Relaxed point defects in Bi3ReO8 (I213)

Each is one defect in a periodic cell, named by the atoms that it adds and removes. Nearby atoms may have rearranged, and its site needn't be the most stable one. Unless it was free, the lattice is the bulk crystal's, which may come from another functional.

N in place of one O atom (Bi12NO31Re4, charge -1), loosely relaxed in r2SCAN:
48
Lattice="5.7905 5.7905 -5.7905 5.7905 5.7905 5.7905 5.7905 -5.7905 -5.7905" pbc="T T T"
O 11.514 1.289 -9.347
O 14.094 2.537 -8.997
Bi 9.994 1.374 -6.993
Bi 13.084 4.463 -7.04
O 11.588 2.913 -6.134
O 14.496 3.265 -5.865
O 7.183 -3.607 -5.838
O 8.674 -0.275 -5.76
O 8.669 2.528 -5.758
O 5.755 2.918 -5.556
O 11.24 0.358 -5.491
O 11.923 5.489 -5.508
Bi 15.814 4.478 -4.676
Bi 7.355 1.235 -4.629
Bi 12.778 1.511 -4.498
Bi 10.454 4.25 -4.501
O 8.05 5.739 -4.36
Bi 10.257 -1.117 -4.251
Re 4.279 -1.545 -4.208
Bi 12.936 6.945 -4.234
Re 7.308 7.308 -4.236
N 5.873 -1.406 -3.57
O 11.638 2.908 -3.307
O 3.294 -2.613 -3.126
O 9.045 0.056 -2.903
O 11.323 5.747 -2.94
O 14.121 5.736 -2.901
O 11.55 8.683 -2.561
O 3.223 2.53 -2.537
O 8.35 3.248 -2.491
O 5.842 1.392 -2.185
O 5.738 4.35 -2.217
Bi 12.834 4.609 -1.582
Bi 10.264 1.207 -1.521
Re 4.24 1.526 -1.518
Re 7.317 4.256 -1.495
O 7.968 5.866 -1.376
Bi 12.747 10.004 -1.354
O 3.545 -0.057 -1.318
Bi 10.399 7.393 -1.285
O 11.982 6.215 -0.447
O 10.218 3.573 -0.062
O 8.722 0.322 0.004
O 4.371 2.251 0.059
O 7.154 3.579 0.101
O 9.384 5.888 1.492
O 6.081 5.804 2.865
O 5.481 5.475 5.433

N in place of one O atom (Bi12NO31Re4, charge +1), loosely relaxed in r2SCAN:
48
Lattice="5.7905 5.7905 -5.7905 5.7905 5.7905 5.7905 5.7905 -5.7905 -5.7905" pbc="T T T"
O 11.56 1.406 -9.387
Bi 9.827 1.174 -7.094
Bi 13.148 4.571 -6.996
O 14.691 3.323 -6.265
O 11.856 3.068 -6.061
O 8.51 2.484 -5.993
O 7.279 -3.729 -5.919
O 8.618 -0.337 -5.791
O 11.827 5.691 -5.733
O 5.762 2.891 -5.58
O 11.063 0.449 -5.392
Bi 7.216 1.327 -4.702
Bi 15.841 4.379 -4.719
Bi 10.476 4.275 -4.611
Bi 12.661 1.466 -4.419
O 7.978 5.585 -4.353
Re 7.358 7.215 -4.302
Bi 10.148 -1.165 -4.245
Bi 12.895 7.007 -4.244
Re 4.605 -1.529 -3.899
O 11.496 2.859 -3.307
O 8.439 8.207 -3.336
N 6.206 -1.341 -3.115
O 11.355 5.725 -3.093
O 3.467 -2.541 -2.984
O 14.103 5.867 -2.785
O 8.885 -0.214 -2.625
O 3.141 2.591 -2.563
O 11.681 8.626 -2.61
O 8.356 3.251 -2.54
O 5.782 1.566 -2.292
O 5.748 4.479 -2.265
Re 4.208 1.624 -1.554
Bi 12.837 4.577 -1.56
Bi 10.25 1.133 -1.511
Re 7.324 4.264 -1.546
Bi 10.37 7.35 -1.471
O 3.542 0.029 -1.314
O 8.046 5.834 -1.328
Bi 12.791 9.979 -1.32
O 11.887 6.159 -0.461
O 11.282 11.266 -0.279
O 8.627 0.199 0.048
O 4.385 2.399 -0.002
O 7.149 3.554 0.034
O 10.633 3.591 0.286
O 9.696 5.855 1.69
O 5.913 5.83 2.909

N in place of one O atom (Bi12NO31Re4, atomic moments summing to 0.9 μB), loosely relaxed in r2SCAN:
48
Lattice="5.7905 5.7905 -5.7905 5.7905 5.7905 5.7905 5.7905 -5.7905 -5.7905" pbc="T T T"
O 11.527 1.366 -9.375
Bi 9.878 1.217 -7.054
Bi 13.112 4.527 -7.028
O 11.756 3.01 -6.053
O 14.666 3.291 -6.111
O 7.243 -3.666 -5.873
O 8.551 2.482 -5.928
O 8.661 -0.31 -5.778
O 11.843 5.641 -5.64
O 5.773 2.879 -5.546
O 11.158 0.399 -5.431
Bi 7.282 1.258 -4.654
Bi 15.847 4.435 -4.709
Bi 10.491 4.263 -4.556
Bi 12.719 1.488 -4.458
O 8.006 5.663 -4.335
Re 7.335 7.268 -4.259
Bi 10.232 -1.15 -4.23
Bi 12.933 6.966 -4.248
Re 4.447 -1.523 -4.099
N 6.072 -1.308 -3.444
O 11.527 2.829 -3.281
O 8.369 8.274 -3.256
O 3.444 -2.566 -3.048
O 11.41 5.687 -3.037
O 9.003 -0.073 -2.775
O 14.148 5.855 -2.779
O 3.164 2.56 -2.553
O 11.627 8.661 -2.562
O 8.354 3.253 -2.497
O 5.797 1.5 -2.269
O 5.752 4.445 -2.223
Bi 12.845 4.595 -1.565
Bi 10.312 1.172 -1.548
Re 4.218 1.583 -1.543
Re 7.329 4.269 -1.502
O 3.545 -0.01 -1.325
O 8.029 5.853 -1.321
Bi 10.377 7.412 -1.333
Bi 12.804 9.975 -1.314
O 11.903 6.144 -0.415
O 11.302 11.253 -0.317
O 8.67 0.239 0.049
O 4.374 2.342 0.016
O 7.156 3.568 0.083
O 10.397 3.569 0.075
O 9.493 5.862 1.556
O 6.034 5.819 2.892
